Relaxed crystal structures

(NO)(SO3F) (R3m), relaxed in rev-vdW-DF2:
{"group": "R3m", "cell": {"a": 5.325, "c": 12.942}, "sites": [["S", "3a", 0, 0, 0], ["F", "3a", 0, 0, 0.1249], ["O", "9b", 0.1539, -0.1539, -0.0263], ["N", "3a", 0, 0, 0.5993], ["O", "3a", 0, 0, 0.5146]]}

(NO2)(SO3F) (R3m), relaxed in rev-vdW-DF2:
{"group": "R3m", "cell": {"a": 5.63, "c": 12.504}, "sites": [["S", "3a", 0, 0, 0], ["F", "3a", 0, 0, 0.1296], ["O", "9b", 0.1459, -0.1459, -0.0264], ["N", "3a", 0, 0, 0.6258], ["O", "3a", 0, 0, 0.5355], ["O", "3a", 0, 0, 0.7161]]}

(NO)(SO3F) (P1), relaxed in rev-vdW-DF2:
{"group": "P1", "cell": {"a": 5.045, "b": 5.326, "c": 4.549, "alpha": 64.98, "beta": 61.4, "gamma": 74.13}, "sites": [["S", "1a", 0, 0, 0], ["F", "1a", 0.2845, -0.0137, 0.0805], ["O", "1a", 0.0144, 0.2666, 0.7164], ["O", "1a", 0.7374, -0.0155, 0.3426], ["O", "1a", 0.0616, 0.7514, -0.0907], ["N", "1a", 0.5517, 0.5669, 0.6445], ["O", "1a", 0.5485, 0.4971, 0.4507]]}

SiN2S3O14 (P321), relaxed in rev-vdW-DF2:
{"group": "P321", "cell": {"a": 9.173, "c": 4.134}, "sites": [["Si", "1a", 0, 0, 0], ["S", "3f", 0.2404, 0, 0.5], ["O", "6g", 0.1855, 0.0871, 0.7517], ["O", "6g", 0.3896, 0.1318, 0.3396], ["N", "2d", "1/3", "2/3", 0.7089], ["O", "2d", "1/3", "2/3", -0.0257]]}

NSOF7 (P1), relaxed in rev-vdW-DF2:
{"group": "P1", "cell": {"a": 4.86, "b": 5.975, "c": 5.184, "alpha": 92.22, "beta": 91.64, "gamma": 100.28}, "sites": [["S", "1a", 0, 0, 0], ["F", "1a", 0.2736, 0.088, -0.1552], ["F", "1a", -0.0612, 0.2535, 0.0228], ["F", "1a", 0.1796, 0.0441, 0.2652], ["F", "1a", -0.2745, -0.0859, 0.1563], ["F", "1a", 0.06, -0.2522, -0.0218], ["F", "1a", -0.1807, -0.0433, -0.2645], ["N", "1a", 0.5449, 0.4744, 0.3855], ["O", "1a", 0.6829, 0.4258, 0.546], ["F", "1a", 0.2985, 0.587, 0.5043]]}

GeN2S2O8F6 (C2/m), relaxed in rev-vdW-DF2:
{"group": "C2/m", "cell": {"a": 9.761, "b": 6.074, "c": 8.942, "beta": 94.22}, "sites": [["Ge", "2a", 0, 0, 0], ["N", "4i", 0.4134, 0, 0.7864], ["S", "4i", 0.1699, 0, 0.3152], ["O", "4i", 0.1633, 0, 0.1462], ["O", "4i", 0.3375, 0, 0.8711], ["O", "8j", 0.1222, 0.2034, 0.3782], ["F", "4i", 0.3306, 0, 0.3482], ["F", "8j", 0.0819, 0.2102, 0.8975]]}

(NO)(SO2)(BF4) (P1), relaxed in rev-vdW-DF2:
{"group": "P1", "cell": {"a": 4.88, "b": 4.925, "c": 7.566, "alpha": 71.39, "beta": 112.88, "gamma": 82.65}, "sites": [["B", "1a", 0, 0, 0], ["F", "1a", 0.0403, 0.2426, 0.0612], ["F", "1a", 0.2279, -0.2654, 0.1637], ["F", "1a", 0.0311, 0.0531, -0.1841], ["F", "1a", -0.3013, -0.0257, -0.0369], ["N", "1a", 0.58, 0.5155, 0.0652], ["O", "1a", 0.4094, 0.5071, -0.0765], ["S", "1a", 0.5412, 0.0327, 0.4829], ["O", "1a", 0.7275, 0.0587, 0.3694], ["O", "1a", 0.5697, -0.2712, 0.6102]]}

BNSO5F2 (P1), relaxed in rev-vdW-DF2:
{"group": "P1", "cell": {"a": 4.375, "b": 5.422, "c": 5.401, "alpha": 94.78, "beta": 89.84, "gamma": 91.32}, "sites": [["O", "1a", 0, 0.015, 0.01], ["O", "1a", 0.4965, -0.1577, 0.0598], ["S", "1a", 0.3418, 0.0911, 0.0256], ["O", "1a", 0.4104, 0.1645, -0.2256], ["O", "1a", 0.4064, 0.2719, 0.2301], ["B", "1a", 0.8248, -0.183, 0.1341], ["F", "1a", 0.8605, -0.156, 0.3897], ["F", "1a", 0.9114, -0.4177, 0.0363], ["N", "1a", 0.7223, 0.443, 0.647], ["O", "1a", 0.9127, 0.3398, 0.5611]]}

(NO)(SO2)(BF4) (P-1), relaxed in rev-vdW-DF2:
{"group": "P-1", "cell": {"a": 4.84, "b": 4.938, "c": 13.249, "alpha": 99.05, "beta": 87.04, "gamma": 84.04}, "sites": [["B", "2i", 0.0294, 0.3354, 0.1283], ["F", "2i", 0.0896, 0.6142, 0.1463], ["F", "2i", 0.0715, 0.2157, 0.216], ["F", "2i", 0.2018, 0.1827, 0.0451], ["F", "2i", -0.2542, 0.3369, 0.1045], ["N", "2i", 0.5044, 0.7627, 0.1011], ["O", "2i", 0.5629, 0.8962, 0.1681], ["S", "2i", 0.2566, 0.5641, 0.3849], ["O", "2i", 0.5038, 0.6166, 0.3269], ["O", "2i", 0.2834, 0.325, 0.4367]]}

SiN2S2O8F6 (C2/m), relaxed in rev-vdW-DF2:
{"group": "C2/m", "cell": {"a": 9.657, "b": 6.029, "c": 8.823, "beta": 94.46}, "sites": [["Si", "2a", 0, 0, 0], ["N", "4i", 0.4137, 0, 0.7905], ["S", "4i", 0.1676, 0, 0.3126], ["O", "4i", 0.1567, 0, 0.1415], ["O", "4i", 0.3364, 0, 0.8753], ["O", "8j", 0.1212, 0.2048, 0.3779], ["F", "4i", 0.3304, 0, 0.3418], ["F", "8j", 0.0775, 0.1974, 0.9025]]}

GeN2S2O8F6 (P21/c), relaxed in rev-vdW-DF2:
{"group": "P2_1/n", "cell": {"a": 8.02, "b": 6.581, "c": 10.068, "beta": 85.86}, "sites": [["Ge", "2a", 0, 0, 0], ["O", "4e", 0.1164, 0.0213, 0.1665], ["S", "4e", 0.056, -0.0328, 0.3066], ["O", "4e", -0.0938, 0.0819, 0.3532], ["O", "4e", 0.0565, -0.2448, 0.3386], ["F", "4e", 0.2019, 0.0684, 0.3811], ["F", "4e", 0.0568, 0.2565, -0.0338], ["F", "4e", 0.1944, -0.0857, -0.0856], ["N", "4e", 0.6625, -0.1357, 0.2637], ["O", "4e", 0.5492, -0.0551, 0.3011]]}

GeN2S2O8F6 (P21/c), relaxed in rev-vdW-DF2:
{"group": "P2_1/n", "cell": {"a": 8.086, "b": 7.211, "c": 9.748, "beta": 61.86}, "sites": [["Ge", "2a", 0, 0, 0], ["O", "4e", 0.0165, -0.1652, 0.1599], ["S", "4e", 0.0075, -0.1151, 0.3124], ["O", "4e", 0.1326, 0.031, 0.3057], ["O", "4e", 0.0043, -0.2826, 0.3971], ["F", "4e", 0.1962, 0.0282, 0.592], ["F", "4e", 0.2002, 0.1325, -0.0226], ["F", "4e", 0.1498, -0.1559, -0.1467], ["N", "4e", 0.4937, -0.0596, 0.2017], ["O", "4e", 0.4966, -0.0478, 0.3126]]}
